Relaxed structures from a DFT study of the etch step *WO2F + *F → WO2F2(g) (the W is an adatom, and takes F from the terrace) on W(110) with 8.0 F per nm² on its terrace

They can include metastable forms and reference structures, such as a clean host or a free molecule. Learned potentials proposed many of the starting structures, and made any amorphous part.

A slab (F10O2W65), relaxed in r2SCAN+rVV10 with the first 32 atoms held:
77
Lattice="10.9511 0 0 -3.6504 10.3248 0 0 0 22.5" pbc="T T F"
W 0.913 1.291 6
W 3.65 1.291 6
W 6.388 1.291 6
W 9.126 1.291 6
W 0 3.872 6
W 2.738 3.872 6
W 5.475 3.872 6
W 8.213 3.872 6
W -0.913 6.453 6
W 1.825 6.453 6
W 4.563 6.453 6
W 7.301 6.453 6
W -1.825 9.034 6
W 0.913 9.034 6
W 3.65 9.034 6
W 6.388 9.034 6
W 0 0 8.235
W 2.738 0 8.235
W 5.476 0 8.235
W 8.213 0 8.235
W -0.913 2.581 8.235
W 1.825 2.581 8.235
W 4.563 2.581 8.235
W 7.301 2.581 8.235
W -1.825 5.162 8.235
W 0.913 5.162 8.235
W 3.65 5.162 8.235
W 6.388 5.162 8.235
W -2.738 7.744 8.235
W 0 7.744 8.235
W 2.738 7.744 8.235
W 5.475 7.744 8.235
W -0.002 3.853 10.446
W 4.554 6.462 10.441
W -1.824 9.034 10.441
W 0.9 1.3 10.516
W 3.632 1.298 10.519
W 6.367 1.301 10.482
W 9.119 1.31 10.522
W 2.747 3.85 10.478
W 5.485 3.864 10.5
W 8.218 3.857 10.518
W -0.89 6.44 10.465
W 1.856 6.447 10.45
W 7.293 6.466 10.472
W 0.928 9.026 10.463
W 3.673 9.034 10.453
W 6.387 9.045 10.465
W 8.121 0.003 12.591
W 0.988 5.149 12.614
W 6.4 5.267 12.579
W -0.009 7.664 12.598
W 8.17 7.84 12.58
W -3.588 10.211 12.631
W 1.839 10.245 12.604
W -0.936 10.26 12.623
W 3.735 5.138 12.682
W -1.699 5.154 12.667
W 2.678 7.782 12.708
W 7.269 2.461 12.769
W 1.819 2.611 12.765
W 4.564 2.629 12.775
W -0.884 2.728 12.766
W 5.506 7.658 12.785
F 9.587 0.153 14.123
F 7.691 4.815 14.128
F -1.617 6.968 14.089
F 4.16 0.235 14.186
F 0.404 2.355 14.336
F 3.155 2.517 14.349
F 8.679 2.497 14.304
F 5.923 2.701 14.355
O 3.627 5.148 14.735
O 2.526 7.725 14.719
F 5.39 7.805 14.658
W 2.033 5.969 14.838
F 0.853 5.475 16.187

A slab (F10O2W65), relaxed in r2SCAN+rVV10 with the first 32 atoms held:
77
Lattice="10.9511 0 0 -3.6504 10.3248 0 0 0 22.5" pbc="T T F"
W 0.913 1.291 6
W 3.65 1.291 6
W 6.388 1.291 6
W 9.126 1.291 6
W 0 3.872 6
W 2.738 3.872 6
W 5.475 3.872 6
W 8.213 3.872 6
W -0.913 6.453 6
W 1.825 6.453 6
W 4.563 6.453 6
W 7.301 6.453 6
W -1.825 9.034 6
W 0.913 9.034 6
W 3.65 9.034 6
W 6.388 9.034 6
W 0 0 8.235
W 2.738 0 8.235
W 5.476 0 8.235
W 8.213 0 8.235
W -0.913 2.581 8.235
W 1.825 2.581 8.235
W 4.563 2.581 8.235
W 7.301 2.581 8.235
W -1.825 5.162 8.235
W 0.913 5.162 8.235
W 3.65 5.162 8.235
W 6.388 5.162 8.235
W -2.738 7.744 8.235
W 0 7.744 8.235
W 2.738 7.744 8.235
W 5.475 7.744 8.235
W -0.013 3.862 10.409
W 5.457 3.874 10.446
W 0.934 1.288 10.489
W 3.676 1.274 10.497
W 6.41 1.281 10.489
W 9.14 1.27 10.507
W 2.73 3.869 10.468
W 8.217 3.875 10.464
W 7.294 6.446 10.477
W -0.907 6.463 10.481
W 1.839 6.451 10.457
W 4.551 6.457 10.459
W -1.824 9.05 10.519
W 0.922 9.036 10.506
W 3.651 9.049 10.474
W 6.395 9.045 10.502
W -0.842 2.621 12.619
W 4.619 2.564 12.617
W 7.246 2.62 12.562
W 1.786 2.659 12.599
W 0.887 5.143 12.628
W 6.4 5.103 12.634
W 9.13 5.116 12.614
W -0.048 7.654 12.648
W 5.442 7.724 12.597
W 2.803 0.002 12.747
W 0.051 0.074 12.744
W 3.726 5.124 12.716
W 2.721 7.709 12.696
W 8.193 7.715 12.662
W 4.571 10.199 12.789
W 1.871 10.307 12.761
F 3.105 2.059 14.123
F 8.608 2.168 14.09
F 6.77 7.685 14.232
F 7.801 5.144 14.262
F -1.379 7.759 14.281
F 0.522 10.048 14.331
F -2.238 10.241 14.312
F 6.009 10.202 14.32
F 6.907 0.053 14.369
O 2.492 7.685 14.708
O 3.54 5.073 14.757
W 1.958 5.941 14.839
F 0.783 5.462 16.194

A slab (F10O2W65), relaxed in r2SCAN+rVV10 with the first 32 atoms held:
77
Lattice="10.9511 0 0 -3.6504 10.3248 0 0 0 22.5" pbc="T T F"
W 0.913 1.291 6
W 3.65 1.291 6
W 6.388 1.291 6
W 9.126 1.291 6
W 0 3.872 6
W 2.738 3.872 6
W 5.475 3.872 6
W 8.213 3.872 6
W -0.913 6.453 6
W 1.825 6.453 6
W 4.563 6.453 6
W 7.301 6.453 6
W -1.825 9.034 6
W 0.913 9.034 6
W 3.65 9.034 6
W 6.388 9.034 6
W 0 0 8.235
W 2.738 0 8.235
W 5.476 0 8.235
W 8.213 0 8.235
W -0.913 2.581 8.235
W 1.825 2.581 8.235
W 4.563 2.581 8.235
W 7.301 2.581 8.235
W -1.825 5.162 8.235
W 0.913 5.162 8.235
W 3.65 5.162 8.235
W 6.388 5.162 8.235
W -2.738 7.744 8.235
W 0 7.744 8.235
W 2.738 7.744 8.235
W 5.475 7.744 8.235
W 4.566 6.459 10.437
W -1.823 9.036 10.442
W 3.68 9.034 10.43
W 0.891 1.301 10.503
W 3.625 1.304 10.51
W 6.363 1.297 10.485
W 9.115 1.312 10.518
W 0.002 3.857 10.465
W 2.739 3.866 10.505
W 5.476 3.861 10.512
W 8.213 3.855 10.514
W -0.885 6.442 10.468
W 1.844 6.44 10.451
W 7.295 6.468 10.474
W 0.922 9.035 10.453
W 6.386 9.043 10.464
W -1.738 5.158 12.643
W 6.397 5.263 12.586
W 2.704 7.74 12.611
W -2.754 7.85 12.573
W 0.02 7.754 12.616
W -3.588 10.224 12.621
W 1.851 10.234 12.593
W -0.947 10.305 12.619
W 4.465 10.291 12.601
W 0.934 5.172 12.689
W 3.756 5.188 12.701
W 7.256 2.457 12.768
W 1.79 2.61 12.757
W 4.547 2.606 12.799
W -0.913 2.712 12.76
W 5.505 7.679 12.8
F 9.595 0.228 14.112
F 4.199 0.545 14.105
F -1.538 6.977 14.066
F 7.704 4.903 14.154
F 0.386 2.459 14.341
F 8.646 2.552 14.309
F 3.097 2.721 14.352
F 5.928 2.727 14.358
O 0.895 5.332 14.706
O 3.705 5.312 14.746
F 5.475 7.795 14.69
W 2.326 6.463 14.836
F 2.303 7.731 16.194

A slab (F8W64), relaxed in r2SCAN+rVV10 with the first 32 atoms held:
72
Lattice="10.9511 0 0 -3.6504 10.3248 0 0 0 22.5" pbc="T T F"
W 0.913 1.291 6
W 3.65 1.291 6
W 6.388 1.291 6
W 9.126 1.291 6
W 0 3.872 6
W 2.738 3.872 6
W 5.475 3.872 6
W 8.213 3.872 6
W -0.913 6.453 6
W 1.825 6.453 6
W 4.563 6.453 6
W 7.301 6.453 6
W -1.825 9.034 6
W 0.913 9.034 6
W 3.65 9.034 6
W 6.388 9.034 6
W 0 0 8.235
W 2.738 0 8.235
W 5.476 0 8.235
W 8.213 0 8.235
W -0.913 2.581 8.235
W 1.825 2.581 8.235
W 4.563 2.581 8.235
W 7.301 2.581 8.235
W -1.825 5.162 8.235
W 0.913 5.162 8.235
W 3.65 5.162 8.235
W 6.388 5.162 8.235
W -2.738 7.744 8.235
W 0 7.744 8.235
W 2.738 7.744 8.235
W 5.475 7.744 8.235
W 1.821 6.458 10.445
W -1.833 9.036 10.444
W 0.898 1.307 10.524
W 3.632 1.311 10.536
W 6.369 1.298 10.515
W 9.108 1.312 10.526
W 0.019 3.863 10.459
W 2.751 3.856 10.471
W 5.49 3.855 10.473
W 8.225 3.86 10.478
W 4.555 6.445 10.451
W -0.932 6.469 10.468
W 7.291 6.466 10.503
W 0.901 9.041 10.472
W 3.65 9.03 10.453
W 6.386 9.03 10.499
W -1.733 5.159 12.569
W 0.951 5.229 12.575
W 3.685 5.201 12.563
W 6.372 5.168 12.59
W -0.042 7.741 12.591
W 2.718 7.745 12.606
W 1.851 10.221 12.618
W -3.592 10.259 12.582
W -0.983 10.261 12.649
W 5.375 7.734 12.669
W 8.188 7.793 12.74
W 4.479 10.296 12.654
W 7.279 2.587 12.767
W -0.913 2.743 12.794
W 1.818 2.685 12.786
W 4.571 2.701 12.816
F 7.911 5.916 14.049
F 9.635 0.375 14.106
F 4.165 0.521 14.093
F 6.673 8.041 14.275
F 0.421 2.529 14.368
F 5.914 2.588 14.392
F 3.146 2.733 14.386
F 8.621 2.702 14.361

A slab (F10O2W65), relaxed in r2SCAN+rVV10 with the first 32 atoms held:
77
Lattice="10.9511 0 0 -3.6504 10.3248 0 0 0 22.5" pbc="T T F"
W 0.913 1.291 6
W 3.65 1.291 6
W 6.388 1.291 6
W 9.126 1.291 6
W 0 3.872 6
W 2.738 3.872 6
W 5.475 3.872 6
W 8.213 3.872 6
W -0.913 6.453 6
W 1.825 6.453 6
W 4.563 6.453 6
W 7.301 6.453 6
W -1.825 9.034 6
W 0.913 9.034 6
W 3.65 9.034 6
W 6.388 9.034 6
W 0 0 8.235
W 2.738 0 8.235
W 5.476 0 8.235
W 8.213 0 8.235
W -0.913 2.581 8.235
W 1.825 2.581 8.235
W 4.563 2.581 8.235
W 7.301 2.581 8.235
W -1.825 5.162 8.235
W 0.913 5.162 8.235
W 3.65 5.162 8.235
W 6.388 5.162 8.235
W -2.738 7.744 8.235
W 0 7.744 8.235
W 2.738 7.744 8.235
W 5.475 7.744 8.235
W 4.586 6.475 10.414
W 0.876 1.295 10.46
W 3.651 1.291 10.475
W 6.367 1.294 10.482
W 9.138 1.267 10.475
W -0.023 3.878 10.513
W 2.738 3.873 10.464
W 5.483 3.863 10.477
W 8.232 3.866 10.512
W 7.325 6.431 10.495
W -0.913 6.463 10.49
W 1.823 6.467 10.471
W -1.845 9.036 10.492
W 0.922 9.043 10.491
W 3.639 9.032 10.454
W 6.41 9.022 10.515
W 3.781 5.173 12.549
W 2.665 0.058 12.566
W 7.355 2.523 12.593
W 1.873 2.589 12.585
W 6.313 5.155 12.628
W 5.477 7.671 12.594
W 0.023 7.805 12.637
W 4.448 10.318 12.588
W 0.889 5.284 12.694
W 2.689 7.723 12.661
W 1.936 10.308 12.694
W 0.059 0.026 12.793
W 9.945 2.525 12.766
W 4.388 2.559 12.833
W -1.708 5.213 12.783
W 8.198 7.691 12.759
O 2.509 5.988 13.963
F 5.568 9.33 14.04
O 1.186 3.745 14.216
F 6.834 3.818 14.176
F -0.358 9.208 14.191
F 5.011 1.179 14.316
F 9.472 3.843 14.327
F -2.969 9.026 14.33
F -0.406 1.313 14.365
F 8.574 6.382 14.368
W 2.999 4.034 14.779
F 3.118 2.577 15.931
F 4.086 5.014 15.925

A slab (F10O2W65), relaxed in r2SCAN+rVV10 with the first 32 atoms held:
77
Lattice="10.9511 0 0 -3.6504 10.3248 0 0 0 22.5" pbc="T T F"
W 0.913 1.291 6
W 3.65 1.291 6
W 6.388 1.291 6
W 9.126 1.291 6
W 0 3.872 6
W 2.738 3.872 6
W 5.475 3.872 6
W 8.213 3.872 6
W -0.913 6.453 6
W 1.825 6.453 6
W 4.563 6.453 6
W 7.301 6.453 6
W -1.825 9.034 6
W 0.913 9.034 6
W 3.65 9.034 6
W 6.388 9.034 6
W 0 0 8.235
W 2.738 0 8.235
W 5.476 0 8.235
W 8.213 0 8.235
W -0.913 2.581 8.235
W 1.825 2.581 8.235
W 4.563 2.581 8.235
W 7.301 2.581 8.235
W -1.825 5.162 8.235
W 0.913 5.162 8.235
W 3.65 5.162 8.235
W 6.388 5.162 8.235
W -2.738 7.744 8.235
W 0 7.744 8.235
W 2.738 7.744 8.235
W 5.475 7.744 8.235
W 4.576 6.493 10.429
W 0.877 1.29 10.466
W 3.669 1.274 10.487
W 6.361 1.301 10.484
W 9.128 1.28 10.47
W -0.022 3.872 10.515
W 2.743 3.864 10.461
W 5.481 3.872 10.489
W 8.229 3.875 10.515
W -0.901 6.448 10.463
W 7.32 6.442 10.503
W 1.827 6.451 10.47
W -1.837 9.032 10.454
W 0.929 9.035 10.512
W 3.628 9.039 10.486
W 6.398 9.03 10.488
W 3.764 5.185 12.544
W 2.626 0.018 12.587
W 8.126 0.022 12.562
W 7.354 2.52 12.57
W 1.894 2.582 12.588
W 6.298 5.171 12.648
W -0.034 7.739 12.584
W 5.522 7.734 12.641
W 0.899 5.266 12.703
W 2.735 7.69 12.731
W 8.168 7.748 12.659
W -3.547 10.318 12.682
W 9.931 2.556 12.767
W -1.678 5.207 12.791
W 1.897 10.321 12.835
W 4.404 2.536 12.861
O 2.527 5.921 14.009
F 0.098 9.356 14.055
O 1.17 3.716 14.197
F 6.738 3.776 14.161
F 5.246 9.244 14.157
F 10.515 1.217 14.293
F 8.535 6.44 14.312
F 5.091 1.297 14.404
F 9.422 3.855 14.36
F 2.518 8.942 14.38
W 3.002 3.988 14.786
F 3.033 2.527 15.935
F 4.148 4.902 15.925

A slab (F10O2W65), relaxed in r2SCAN+rVV10 with the first 32 atoms held:
77
Lattice="10.9511 0 0 -3.6504 10.3248 0 0 0 22.5" pbc="T T F"
W 0.913 1.291 6
W 3.65 1.291 6
W 6.388 1.291 6
W 9.126 1.291 6
W 0 3.872 6
W 2.738 3.872 6
W 5.475 3.872 6
W 8.213 3.872 6
W -0.913 6.453 6
W 1.825 6.453 6
W 4.563 6.453 6
W 7.301 6.453 6
W -1.825 9.034 6
W 0.913 9.034 6
W 3.65 9.034 6
W 6.388 9.034 6
W 0 0 8.235
W 2.738 0 8.235
W 5.476 0 8.235
W 8.213 0 8.235
W -0.913 2.581 8.235
W 1.825 2.581 8.235
W 4.563 2.581 8.235
W 7.301 2.581 8.235
W -1.825 5.162 8.235
W 0.913 5.162 8.235
W 3.65 5.162 8.235
W 6.388 5.162 8.235
W -2.738 7.744 8.235
W 0 7.744 8.235
W 2.738 7.744 8.235
W 5.475 7.744 8.235
W 0.878 1.285 10.436
W 4.556 6.48 10.45
W -1.833 9.026 10.45
W 3.655 1.274 10.497
W 6.37 1.291 10.481
W 9.113 1.297 10.498
W -0.011 3.869 10.468
W 2.76 3.867 10.451
W 5.482 3.87 10.479
W 8.229 3.871 10.533
W -0.914 6.449 10.454
W 1.829 6.444 10.467
W 7.313 6.443 10.503
W 0.928 9.033 10.519
W 3.63 9.041 10.522
W 6.384 9.034 10.491
W 2.627 0.006 12.587
W 8.133 0.065 12.645
W 1.814 2.63 12.637
W 7.271 2.553 12.618
W 3.708 5.132 12.593
W 6.301 5.205 12.605
W 0.903 5.262 12.627
W -0.06 7.754 12.577
W -3.537 10.314 12.605
W -0.843 2.654 12.729
W 2.696 7.639 12.742
W 5.529 7.735 12.654
W 8.135 7.752 12.668
W 5.58 0.016 12.847
W 4.532 2.52 12.777
W -1.644 5.231 12.81
F 9.943 0.92 14.094
F 7.135 4.039 14.12
O 2.387 5.81 14.071
F 0.04 9.312 14.068
F 4.951 9.015 14.203
O 4.399 4 14.298
F -2.278 6.522 14.332
F 5.023 1.248 14.408
F 9.587 3.821 14.366
F 2.42 8.897 14.357
W 2.52 3.853 14.757
F 1.072 4.349 15.83
F 2.889 2.489 15.957
